Relaxed point defects in CdGeAs2 (I-42d)

Each is one defect in a periodic cell, named by the atoms that it adds and removes. Nearby atoms may have rearranged, and its site needn't be the most stable one. Unless it was free, the lattice is the bulk crystal's, which may come from another functional.

One interstitial Ge atom (As24Cd12Ge13, charge +4), loosely relaxed in r2SCAN:
49
Lattice="2.9908 -8.9725 -5.649 2.9908 8.9725 -5.649 8.9725 -2.9908 5.649" pbc="T T T"
Cd 6.001 -0.045 -11.229
Cd 5.991 -3.03 -8.51
Cd 5.938 3.038 -8.461
As 7.434 -1.299 -7.155
As 4.401 -4.575 -7.089
As 4.498 1.3 -7.078
Ge 5.786 -5.948 -5.687
Cd 9.003 -2.746 -5.703
Ge 6 -0.009 -5.694
Cd 3.026 2.932 -5.68
Cd 2.97 -2.95 -5.573
Ge 8.968 -5.982 -5.434
As 7.256 -4.41 -4.401
As 7.355 1.472 -4.327
As 4.63 4.481 -4.292
As 4.599 -7.448 -4.207
As 13.289 -4.498 -4.198
As 4.755 -1.529 -4.236
As 10.671 -1.459 -4.212
Ge 5.993 2.963 -3.016
Ge 5.95 -8.928 -2.857
Cd 2.947 -0.146 -2.908
Cd 8.988 0.046 -2.864
Ge 11.962 -2.991 -2.831
Ge 5.985 -2.93 -2.698
Cd 9.005 -5.988 -2.626
As 7.459 -7.671 -1.411
As 4.5 -4.326 -1.404
As 10.481 -4.272 -1.371
As 1.481 -1.664 -1.389
As 7.585 -1.664 -1.422
As 10.549 1.611 -1.447
As 4.503 1.755 -1.388
As 7.465 4.196 -1.377
As 10.458 -10.319 -1.297
Ge 8.979 -8.933 0.022
Cd 6.026 -5.945 -0.012
Ge 2.974 -3.016 -0.043
Cd 5.938 -0.261 -0.001
Ge 9.15 2.935 -0.029
Ge 8.963 -2.993 0.079
As 7.694 1.393 1.27
As 10.285 -7.436 1.429
As 4.218 -1.534 1.449
As 10.304 -1.448 1.449
As 7.609 -4.485 1.468
Ge 8.981 -5.964 2.829
Cd 6.033 -2.836 2.778
Ge 8.965 -0.094 2.955

One interstitial Ge atom (As24Cd12Ge13, charge +2), loosely relaxed in r2SCAN:
49
Lattice="2.9908 -8.9725 -5.649 2.9908 8.9725 -5.649 8.9725 -2.9908 5.649" pbc="T T T"
Cd 6.099 -2.766 -8.232
As 4.677 1.164 -7.242
As 4.425 -4.684 -7.045
As 7.657 -1.265 -6.916
Cd 3.22 2.692 -5.86
Ge 5.968 -6.005 -5.659
Ge 11.911 -0.035 -5.657
Cd 2.998 8.921 -5.653
Ge 6.039 -0.021 -5.61
Cd 9.02 -3.063 -5.514
As 4.62 -7.481 -4.263
As 13.245 -4.551 -4.28
As 4.561 4.483 -4.269
As 7.25 -4.501 -4.218
As 4.651 -1.486 -4.243
As 10.64 -1.503 -4.166
As 7.296 1.549 -4.225
Ge 5.986 -8.944 -2.865
Cd 3.015 -5.9 -2.911
Cd 8.946 -5.963 -2.82
Ge 11.944 -3.058 -2.828
Ge 5.935 -2.998 -2.825
Cd 3.007 0.02 -2.844
Cd 8.932 0.008 -2.801
Ge 5.901 2.967 -2.834
As 1.469 -1.65 -1.491
As 7.39 4.371 -1.499
As 10.373 -10.399 -1.37
As 7.482 -7.655 -1.434
As 4.449 -4.32 -1.396
As 10.45 -4.33 -1.402
As 7.452 -1.684 -1.434
As 4.469 1.649 -1.392
As 10.486 1.667 -1.416
Ge 2.914 -2.971 -0.071
Ge 8.844 3.014 -0.117
Cd 5.988 -5.985 -0.036
Cd 11.942 -5.955 0.029
Ge 8.947 -2.992 -0.04
Cd 5.968 -0.05 -0.017
As 10.26 -7.487 1.364
As 7.622 -4.475 1.383
As 4.238 -1.501 1.362
As 10.274 -1.48 1.403
As 7.589 1.493 1.403
Ge 10.744 1.472 1.372
Cd 5.923 -2.976 2.721
Ge 8.963 -5.975 2.753
Ge 8.845 -0.08 2.878

One interstitial Ge atom (As24Cd12Ge13, charge +3, atomic moments summing to 0.6 μB), relaxed in r2SCAN:
49
Lattice="2.9908 -8.9725 -5.649 2.9908 8.9725 -5.649 8.9725 -2.9908 5.649" pbc="T T T"
Cd 5.999 -0.032 -11.231
Cd 5.989 -3.033 -8.5
Cd 5.946 3.037 -8.458
As 4.433 -4.609 -7.075
As 7.449 -1.33 -7.126
As 4.501 1.301 -7.087
Cd 9.005 -2.832 -5.689
Ge 5.993 -0.018 -5.699
Cd 3.027 2.946 -5.694
Ge 5.832 -5.953 -5.648
Cd 2.982 -2.979 -5.595
Ge 8.971 -5.974 -5.49
As 7.271 -4.443 -4.282
As 7.354 1.463 -4.33
As 4.635 4.487 -4.298
As 4.61 -7.459 -4.193
As 13.293 -4.499 -4.204
As 4.71 -1.504 -4.246
As 10.663 -1.48 -4.216
Ge 5.997 2.963 -3.017
Cd 2.934 -0.117 -2.902
Cd 8.982 0.023 -2.855
Ge 5.958 -8.948 -2.836
Ge 11.962 -3 -2.831
Ge 5.959 -2.912 -2.738
Cd 8.989 -5.983 -2.605
As 4.457 1.727 -1.458
As 7.516 4.237 -1.457
As 7.454 -7.678 -1.383
As 4.494 -4.308 -1.409
As 10.486 -4.276 -1.36
As 1.476 -1.66 -1.391
As 7.538 -1.647 -1.413
As 10.523 1.618 -1.442
As 10.471 -10.319 -1.322
Ge 8.982 -8.955 0.023
Cd 6.01 -5.939 -0.015
Ge 2.979 -2.995 -0.038
Ge 8.963 -2.984 0.048
Cd 5.945 -0.152 0.004
Ge 9.111 2.936 -0.008
As 10.283 -7.447 1.429
As 7.627 -4.482 1.444
As 4.244 -1.508 1.434
As 10.316 -1.464 1.421
As 7.677 1.449 1.394
Ge 8.976 -5.967 2.829
Cd 6.038 -2.855 2.765
Ge 8.993 -0.097 2.92

One interstitial Ge atom (As24Cd12Ge13, charge +1, atomic moments summing to 0.6 μB), relaxed in r2SCAN:
49
Lattice="2.9908 -8.9725 -5.649 2.9908 8.9725 -5.649 8.9725 -2.9908 5.649" pbc="T T T"
Cd 6.174 -2.91 -8.326
As 4.575 1.229 -7.184
As 4.382 -4.748 -7.044
As 7.585 -1.261 -6.98
Ge 6 -6 -5.676
Cd 2.986 -2.989 -5.627
Cd 8.989 -3.009 -5.571
Ge 11.915 -0.082 -5.6
Ge 6.001 -0.001 -5.642
Cd 3.095 8.796 -5.525
As 4.6 4.487 -4.358
As 13.199 -4.598 -4.273
As 4.667 -1.498 -4.25
As 7.31 1.526 -4.257
As 4.664 -7.472 -4.241
As 7.303 -4.507 -4.227
As 10.598 -1.512 -4.134
Ge 6.016 -8.953 -2.857
Cd 3.011 -5.936 -2.878
Cd 3.023 0.032 -2.852
Ge 5.912 3.004 -2.926
Cd 8.992 -5.983 -2.823
Ge 11.939 -3.067 -2.827
Ge 5.983 -2.998 -2.832
Cd 8.91 0.013 -2.782
As 7.323 4.507 -1.659
As 1.526 -1.674 -1.492
As 7.538 -7.692 -1.429
As 4.509 -4.339 -1.428
As 10.46 -4.333 -1.385
As 7.457 -1.679 -1.393
As 4.516 1.676 -1.431
As 10.404 1.735 -1.432
As 10.347 -10.586 -1.172
Cd 12.058 -0.164 -0.196
Ge 8.717 3.154 -0.237
Ge 3.011 -2.982 -0.075
Cd 6.024 -6.012 -0.047
Ge 8.971 -2.989 -0.014
Cd 6.059 0.076 -0.003
As 4.299 -1.418 1.309
As 10.274 -7.502 1.382
As 7.645 -4.491 1.381
As 10.245 -1.471 1.45
Ge 10.402 1.53 1.436
As 7.739 1.518 1.453
Cd 5.974 -2.911 2.654
Ge 8.971 -5.99 2.774
Ge 8.727 -0.245 3.021

As in place of one Cd atom (As25Cd11Ge12, charge +3), relaxed in r2SCAN:
48
Lattice="2.9908 -8.9725 -5.649 2.9908 8.9725 -5.649 8.9725 -2.9908 5.649" pbc="T T T"
Cd 6.063 -3.002 -8.452
Ge 8.939 -0.093 -8.443
Cd 5.901 3.02 -8.441
As 4.469 -4.642 -7.095
As 7.464 -1.367 -6.976
As 4.5 1.33 -7.03
Ge 5.963 -5.994 -5.76
Cd 3.013 3.018 -5.662
Cd 8.952 2.976 -5.674
Cd 8.936 -3.087 -5.592
Ge 5.956 -0.013 -5.625
Ge 11.916 -0.014 -5.563
Ge 5.996 6 -5.578
As 2.997 8.963 -5.649
As 4.561 -7.512 -4.263
As 13.368 -4.462 -4.257
As 7.307 1.489 -4.253
As 7.194 -4.573 -4.197
As 4.61 -1.505 -4.228
As 10.587 -1.527 -4.215
As 4.665 4.481 -4.23
Cd 3.016 0.086 -2.859
Ge 11.878 3.022 -2.864
Cd 8.969 5.902 -2.851
Cd 8.96 -5.953 -2.821
Ge 5.943 -2.978 -2.834
Ge 11.994 -2.924 -2.829
Cd 8.934 0.001 -2.827
Ge 6 2.982 -2.846
As 10.51 -4.327 -1.461
As 10.506 -10.374 -1.371
As 7.501 -7.691 -1.446
As 4.431 -4.27 -1.421
As 7.459 -1.671 -1.421
As 1.471 -1.578 -1.399
As 10.481 1.642 -1.446
As 4.524 1.654 -1.412
As 7.464 4.308 -1.401
Ge 9.006 -2.975 -0.079
Ge 9.003 2.972 -0.083
Cd 11.958 -5.982 -0.013
Cd 6.051 0.041 0.025
As 7.648 -4.459 1.325
As 10.287 -7.437 1.421
As 4.362 -1.464 1.438
As 10.322 -1.494 1.352
As 7.696 1.548 1.468
Ge 9.043 -0.031 2.782

Cd in place of one As atom (As23Cd13Ge12, charge +1), relaxed in r2SCAN:
48
Lattice="2.9908 -8.9725 -5.649 2.9908 8.9725 -5.649 8.9725 -2.9908 5.649" pbc="T T T"
Cd 6.092 -2.867 -8.585
Ge 8.872 -0.191 -8.253
Cd 5.756 3.115 -8.28
As 4.476 -4.466 -7.264
As 4.525 1.214 -7.03
As 7.497 -1.536 -6.824
Ge 5.853 -5.824 -5.847
Cd 3.034 2.966 -5.654
Ge 6.017 -0.068 -5.576
Ge 11.969 -0.001 -5.595
Cd 9.092 -3.158 -5.486
Cd 4.784 -7.525 -4.258
As 13.257 -4.481 -4.255
As 4.684 4.483 -4.263
As 7.222 -4.551 -4.24
As 4.612 -1.479 -4.186
As 10.648 -1.485 -4.176
As 7.335 1.496 -4.238
Ge 5.98 -2.988 -2.852
Cd 8.921 -6.021 -2.849
Ge 11.943 -3.013 -2.82
Cd 8.951 0.008 -2.784
Cd 3.006 0.095 -2.816
Ge 6.015 3.007 -2.847
As 10.488 -10.186 -1.447
As 7.492 -7.752 -1.423
As 4.54 -4.339 -1.411
As 10.406 -4.315 -1.442
As 1.574 -1.638 -1.397
As 7.42 -1.643 -1.388
As 10.53 1.655 -1.426
As 4.468 1.774 -1.422
As 7.542 4.323 -1.442
Cd 11.738 5.867 -0.227
Cd 11.992 -5.917 -0.065
Cd 6.05 -6.046 -0.022
Ge 3.035 -3.006 0.017
Ge 8.952 -2.963 -0.022
Cd 5.889 0.038 -0.009
Ge 8.997 2.96 -0.048
As 7.613 1.517 1.344
As 10.334 -7.421 1.365
As 7.661 -4.48 1.396
As 10.291 -1.474 1.392
As 4.286 -1.471 1.469
Ge 8.983 0.085 2.744
Ge 9.007 -5.94 2.832
Cd 6.034 -2.962 2.806

Cd in place of one As atom (As23Cd13Ge12, charge -1), relaxed in r2SCAN:
48
Lattice="2.9908 -8.9725 -5.649 2.9908 8.9725 -5.649 8.9725 -2.9908 5.649" pbc="T T T"
Cd 6.076 -2.883 -8.57
Cd 5.731 2.932 -8.402
Ge 8.916 -0.016 -8.312
As 4.524 -4.52 -7.213
As 4.448 1.201 -6.952
As 7.54 -1.462 -6.92
Ge 5.936 -5.904 -5.778
Cd 3.051 -2.976 -5.672
Cd 14.771 -2.909 -5.635
Ge 6.03 -0.08 -5.603
Cd 2.995 2.997 -5.623
Cd 9.098 -3.058 -5.525
Cd 4.635 -7.478 -4.252
As 7.318 -4.502 -4.266
As 13.243 -4.502 -4.274
As 7.366 1.49 -4.284
As 4.694 4.488 -4.276
As 4.644 -1.49 -4.172
As 10.709 -1.482 -4.174
Ge 6.003 -3.036 -2.863
Ge 6.036 2.987 -2.89
Cd 8.898 -6.035 -2.815
Ge 11.951 -3.056 -2.803
Cd 2.99 0.049 -2.76
Cd 8.973 -0.004 -2.815
As 10.449 -10.249 -1.507
As 4.499 -4.413 -1.498
As 4.521 1.77 -1.453
As 7.519 4.335 -1.462
As 10.424 -4.354 -1.409
As 7.448 -1.675 -1.41
As 10.49 1.674 -1.422
As 7.547 -7.763 -1.341
As 1.471 -1.604 -1.327
Ge 3.02 -3.024 -0.05
Cd 6.069 -6.008 -0.05
Ge 8.969 -2.976 -0.012
Cd 5.916 0.01 -0.036
Ge 8.95 2.971 -0.037
Ge 9.068 -8.971 0.056
As 10.331 -7.391 1.448
As 7.633 -4.449 1.403
As 10.291 -1.477 1.417
As 4.221 -1.448 1.369
As 7.594 1.496 1.365
Cd 5.931 -2.921 2.73
Ge 8.98 -5.912 2.841
Ge 8.973 0.071 2.779

Cd in place of one As atom (As23Cd13Ge12, charge -3), relaxed in r2SCAN:
48
Lattice="2.9908 -8.9725 -5.649 2.9908 8.9725 -5.649 8.9725 -2.9908 5.649" pbc="T T T"
Cd 6.093 -2.961 -8.548
Ge 9.061 -0.221 -8.463
As 4.504 -4.525 -7.137
As 4.534 1.298 -7.073
As 7.53 -1.448 -6.958
Ge 5.942 -5.923 -5.728
Ge 5.996 -0.046 -5.647
Cd 9.02 -3.062 -5.526
Cd 14.37 -2.557 -5.42
Cd 4.892 -7.952 -4.63
As 7.403 1.475 -4.312
As 4.729 4.493 -4.306
As 7.297 -4.517 -4.206
As 13.239 -4.542 -4.221
As 4.627 -1.488 -4.191
As 10.695 -1.526 -4.23
Cd 3.052 -6.348 -3.295
Ge 6.099 2.992 -2.912
Cd 9.199 5.62 -2.936
Cd 8.955 -6.045 -2.787
Ge 11.956 -3.053 -2.772
Ge 5.966 -3.019 -2.826
Cd 9.04 0.007 -2.824
Cd 3.044 0.052 -2.67
As 10.312 -10.234 -1.7
As 4.274 -4.317 -1.616
As 10.544 1.735 -1.471
As 7.397 -7.713 -1.432
As 10.44 -4.337 -1.36
As 7.45 -1.643 -1.414
As 4.591 1.823 -1.438
As 7.53 4.313 -1.405
As 1.509 -1.092 -0.862
Cd 5.861 -5.902 -0.22
Ge 8.967 -8.952 -0.081
Cd 11.981 0.014 -0.056
Ge 8.946 -2.971 0.005
Ge 3.013 -2.836 0.014
Cd 5.875 -0.02 0.035
Ge 8.976 2.923 -0.032
Cd 11.898 -6.066 0.104
As 7.795 -4.71 1.239
As 10.346 -1.5 1.415
As 7.637 1.465 1.388
As 10.236 -7.603 1.46
As 4.523 -1.73 1.545
Ge 9.026 0.035 2.792
Ge 9.283 -5.835 2.937

Cd in place of one As atom (As23Cd13Ge12, charge -2, atomic moments summing to 0.5 μB), relaxed in r2SCAN:
48
Lattice="2.9908 -8.9725 -5.649 2.9908 8.9725 -5.649 8.9725 -2.9908 5.649" pbc="T T T"
Cd 5.903 0.176 -11.121
Cd 6.079 -2.905 -8.614
Cd 5.752 2.785 -8.571
Ge 8.964 -0.107 -8.418
As 4.532 -4.526 -7.236
As 7.538 -1.465 -6.973
As 4.432 1.202 -6.954
Ge 5.978 -5.877 -5.808
Cd 3.046 -3.007 -5.665
Cd 9.131 -3.012 -5.57
Ge 6.028 -0.088 -5.632
Cd 2.996 2.997 -5.618
As 7.379 -4.48 -4.312
As 13.249 -4.49 -4.291
As 7.392 1.466 -4.311
As 4.726 4.477 -4.299
Cd 4.8 -7.388 -4.192
As 4.659 -1.51 -4.186
As 10.732 -1.484 -4.176
Ge 6.005 -3.084 -2.882
Ge 6.067 2.968 -2.912
Cd 8.891 -6.071 -2.837
Ge 11.946 -3.082 -2.792
Cd 8.979 -0.026 -2.811
Cd 2.988 0.009 -2.746
As 4.444 -4.468 -1.587
As 10.509 -10.284 -1.463
As 4.536 1.762 -1.48
As 7.536 4.316 -1.465
As 7.514 -7.799 -1.391
As 10.411 -4.389 -1.414
As 7.437 -1.7 -1.422
As 10.495 1.667 -1.424
As 1.452 -1.571 -1.265
Cd 6.035 -6.016 -0.144
Ge 3.066 -3.021 -0.078
Ge 9.07 -8.96 0.024
Ge 8.96 -3 -0.021
Cd 5.888 -0.018 -0.023
Ge 8.957 2.954 -0.033
As 7.639 -4.515 1.35
As 4.329 -1.573 1.418
As 10.297 -1.507 1.409
As 7.607 1.461 1.361
As 10.325 -7.416 1.452
Ge 9.005 -5.911 2.845
Cd 6.055 -2.995 2.777
Ge 8.979 0.033 2.78

Cd in place of one Ge atom (As24Cd13Ge11, charge -2), relaxed in r2SCAN:
48
Lattice="2.9908 -8.9725 -5.649 2.9908 8.9725 -5.649 8.9725 -2.9908 5.649" pbc="T T T"
Cd 5.958 -0.002 -11.221
Cd 6.032 -3.004 -8.531
Cd 5.913 2.993 -8.51
As 7.545 -1.359 -7.212
As 4.379 1.377 -7.162
As 4.499 -4.646 -7.073
Ge 5.987 -5.995 -5.666
Cd 8.89 -2.964 -5.706
Cd 5.972 -0.009 -5.672
Ge 11.914 0.006 -5.669
Cd 3.008 2.962 -5.665
Ge 6.007 5.936 -5.656
Cd 3.008 -2.986 -5.623
Cd 8.992 2.934 -5.541
As 10.53 -1.466 -4.291
As 4.683 -7.481 -4.225
As 7.286 -4.484 -4.239
As 13.234 -4.459 -4.176
As 4.696 4.438 -4.249
As 4.603 -1.591 -4.137
As 7.359 1.528 -4.114
Ge 6.037 -9.053 -2.9
Ge 11.878 -2.897 -2.861
Cd 8.967 -5.963 -2.824
Ge 5.904 -3.063 -2.798
Cd 2.991 -0.055 -2.79
Cd 9.008 0.063 -2.76
Ge 6.072 3.022 -2.802
Ge 11.969 2.996 -2.802
As 7.459 -7.651 -1.45
As 7.501 -1.726 -1.457
As 10.467 -10.291 -1.388
As 4.486 -4.428 -1.364
As 10.479 -4.309 -1.415
As 4.501 1.694 -1.446
As 1.482 -1.676 -1.343
As 10.499 1.701 -1.333
As 7.485 4.368 -1.345
Cd 6.048 0.014 -0.105
Ge 8.98 -3.001 -0.002
Ge 8.978 3.027 0.017
As 4.406 -1.501 1.311
As 10.252 -7.45 1.369
As 7.663 -4.478 1.438
As 10.306 -1.505 1.434
As 7.648 1.499 1.406
Cd 5.98 -2.98 2.832
Ge 8.976 -0.002 2.826

Cd in place of one Ge atom (As24Cd13Ge11, charge -1, atomic moments summing to 0.6 μB), relaxed in r2SCAN:
48
Lattice="2.9908 -8.9725 -5.649 2.9908 8.9725 -5.649 8.9725 -2.9908 5.649" pbc="T T T"
Cd 5.961 0.004 -11.237
Cd 5.996 -3.037 -8.555
As 7.51 -1.357 -7.262
As 4.411 1.383 -7.205
As 4.494 -4.648 -7.066
Ge 5.995 -5.989 -5.668
Cd 8.872 -2.936 -5.698
Ge 11.919 -0.001 -5.667
Cd 3.001 -2.995 -5.619
Cd 5.988 -0.005 -5.63
Cd 3.012 2.939 -5.644
Cd 9.007 2.948 -5.555
Ge 6.009 5.94 -5.648
As 10.534 -1.459 -4.282
As 4.706 4.426 -4.252
As 4.685 -7.478 -4.246
As 7.29 -4.471 -4.244
As 13.245 -4.463 -4.197
As 4.596 -1.592 -4.145
As 7.364 1.568 -4.12
Ge 6.039 -9.035 -2.911
Cd 2.959 -5.959 -2.892
Ge 11.88 -2.929 -2.86
Cd 8.962 -5.963 -2.828
Ge 5.912 -3.056 -2.791
Cd 2.991 -0.065 -2.782
Cd 8.994 0.054 -2.763
Ge 6.062 3.03 -2.768
Ge 11.966 2.989 -2.786
As 7.502 -1.725 -1.451
As 10.469 -10.292 -1.393
As 7.459 -7.651 -1.447
As 4.49 -4.419 -1.367
As 10.471 -4.315 -1.409
As 4.5 1.686 -1.441
As 1.482 -1.682 -1.337
As 10.484 1.686 -1.335
As 7.487 4.386 -1.338
Cd 6.045 0.009 -0.097
Ge 8.985 -3.001 0.014
Ge 8.963 3.02 0.031
As 4.408 -1.505 1.32
As 10.243 -7.449 1.373
As 7.665 -4.482 1.441
As 10.312 -1.51 1.446
As 7.637 1.493 1.413
Cd 5.988 -2.98 2.829
Ge 8.974 0.001 2.829

Ge in place of one Cd atom (As24Cd11Ge13, charge +2), relaxed in r2SCAN:
48
Lattice="2.9908 -8.9725 -5.649 2.9908 8.9725 -5.649 8.9725 -2.9908 5.649" pbc="T T T"
Cd 6.034 -2.985 -8.452
Ge 8.934 -0.073 -8.462
Cd 5.918 3.015 -8.459
As 4.478 -4.654 -7.086
As 7.472 -1.358 -6.99
As 4.499 1.332 -7.036
Ge 5.951 -6.01 -5.719
Cd 3.012 3.016 -5.655
Cd 8.941 -3.072 -5.59
Ge 5.965 -0.007 -5.631
Ge 11.941 -0.027 -5.599
Ge 5.97 6.01 -5.6
As 4.543 -7.536 -4.272
As 13.389 -4.429 -4.278
As 7.219 -4.56 -4.202
As 4.624 -1.503 -4.229
As 10.606 -1.517 -4.221
As 7.303 1.5 -4.248
As 4.656 4.492 -4.222
Cd 8.965 -5.977 -2.826
Ge 5.947 -2.991 -2.83
Ge 11.998 -2.939 -2.837
Cd 8.94 0.003 -2.832
Cd 3.006 0.054 -2.843
Ge 5.991 2.985 -2.834
Cd 8.967 5.926 -2.842
As 10.506 -4.326 -1.464
As 10.528 -10.386 -1.37
As 7.49 -7.688 -1.443
As 4.43 -4.281 -1.416
As 7.467 -1.675 -1.426
As 1.433 -1.563 -1.381
As 10.48 1.649 -1.441
As 4.509 1.654 -1.405
As 7.471 4.309 -1.396
Ge 9.002 -2.984 -0.068
Ge 9.015 2.986 -0.059
Cd 5.966 -5.992 -0.029
Cd 11.964 -5.981 -0.015
Cd 6.042 0.028 0.019
As 7.642 -4.463 1.34
As 10.285 -7.44 1.414
As 4.345 -1.471 1.428
As 10.323 -1.501 1.362
As 7.699 1.531 1.45
Ge 8.903 -5.947 2.793
Ge 9.034 -0.033 2.793
Ge 8.97 -2.993 5.646

As in place of one Ge atom (As49Cd24Ge23, charge +1), relaxed in r2SCAN:
96
Lattice="-8.9725 -8.9725 -5.649 8.9725 -8.9725 -5.649 5.9816 -5.9816 11.298" pbc="T T T"
As 1.67 -16.447 -9.908
Cd 0.041 -14.932 -8.491
As 1.502 -19.286 -7.081
As -4.485 -13.286 -7.058
As 1.506 -13.274 -7.057
Cd 3.006 -14.944 -5.668
Ge 5.978 -11.972 -5.66
Cd -3 -14.943 -5.626
Ge -5.983 -11.96 -5.647
Ge 0.006 -11.954 -5.647
Cd -2.994 -8.972 -5.638
Cd 2.999 -8.971 -5.645
As 7.304 -10.471 -4.257
As 4.675 -19.442 -4.244
As 1.338 -16.453 -4.215
As -1.321 -13.451 -4.241
As 4.657 -13.455 -4.233
As -4.669 -10.471 -4.223
As 1.323 -10.458 -4.235
As -1.318 -7.474 -4.243
As 4.67 -7.47 -4.222
Cd 3.016 -17.985 -2.806
Ge 5.979 -14.957 -2.827
Ge -0.026 -14.945 -2.811
Cd -2.985 -11.955 -2.818
Cd 2.987 -11.958 -2.829
Cd 8.936 -11.984 -2.841
Ge 0.002 -8.962 -2.823
Ge 5.977 -9.002 -2.834
Ge -5.972 -8.939 -2.833
Cd -2.982 -5.976 -2.832
Cd 2.988 -5.979 -2.818
As 4.492 -22.258 -1.417
As -1.493 -16.276 -1.392
As 4.485 -16.28 -1.418
As 1.503 -13.641 -1.425
As 7.474 -13.645 -1.409
As -1.485 -10.291 -1.415
As 4.488 -10.299 -1.405
As -4.476 -7.645 -1.412
As 1.497 -7.646 -1.411
As 7.48 -7.636 -1.434
As -1.487 -4.317 -1.411
Ge 3.006 -20.942 0.009
Cd 5.979 -17.951 0.003
Cd 0.002 -17.945 0.024
Ge 2.995 -14.958 0
Ge 8.973 -14.965 -0.001
Cd -5.961 -11.981 0.024
Cd 0.002 -11.968 -0.005
Cd 5.976 -11.98 -0.013
Ge -2.979 -8.971 -0.002
Ge 2.983 -8.974 -0.002
As 8.975 -8.975 -0.001
Cd 0.007 -5.979 0.009
As 4.313 -19.445 1.426
As 7.647 -16.451 1.411
As 1.678 -16.447 1.416
As -1.664 -13.459 1.411
As 4.315 -13.463 1.416
As 10.298 -13.467 1.407
As 1.67 -10.474 1.408
As 7.638 -10.463 1.438
As -1.667 -7.476 1.412
As 4.298 -7.471 1.405
As 1.672 -4.476 1.421
Ge 2.993 -17.943 2.835
Ge 8.98 -17.939 2.821
Cd 0.005 -14.952 2.824
Cd 5.983 -14.961 2.83
Cd 11.971 -14.96 2.827
Ge -2.981 -11.964 2.827
Ge 2.992 -11.964 2.825
Ge 9.007 -11.972 2.839
Cd 0.003 -8.974 2.821
Cd 5.955 -8.929 2.846
Ge 2.989 -5.975 2.832
As 4.482 -16.621 4.246
As 10.469 -16.619 4.234
As 1.501 -13.285 4.238
As 7.484 -13.28 4.23
As -1.495 -10.635 4.233
As 4.497 -10.645 4.224
As 1.502 -7.308 4.236
As 4.494 -4.657 4.229
As 10.472 -10.641 4.259
Ge 0.006 -11.953 5.64
Ge 5.988 -11.961 5.648
Cd 3 -8.978 5.646
Ge 5.976 -5.976 5.659
As 1.325 -10.468 7.059
As 7.301 -10.47 7.065
As 4.661 -7.481 7.059
Ge 5.983 -8.971 8.477
As 7.485 -7.653 9.878
Cd 5.989 -5.988 11.281
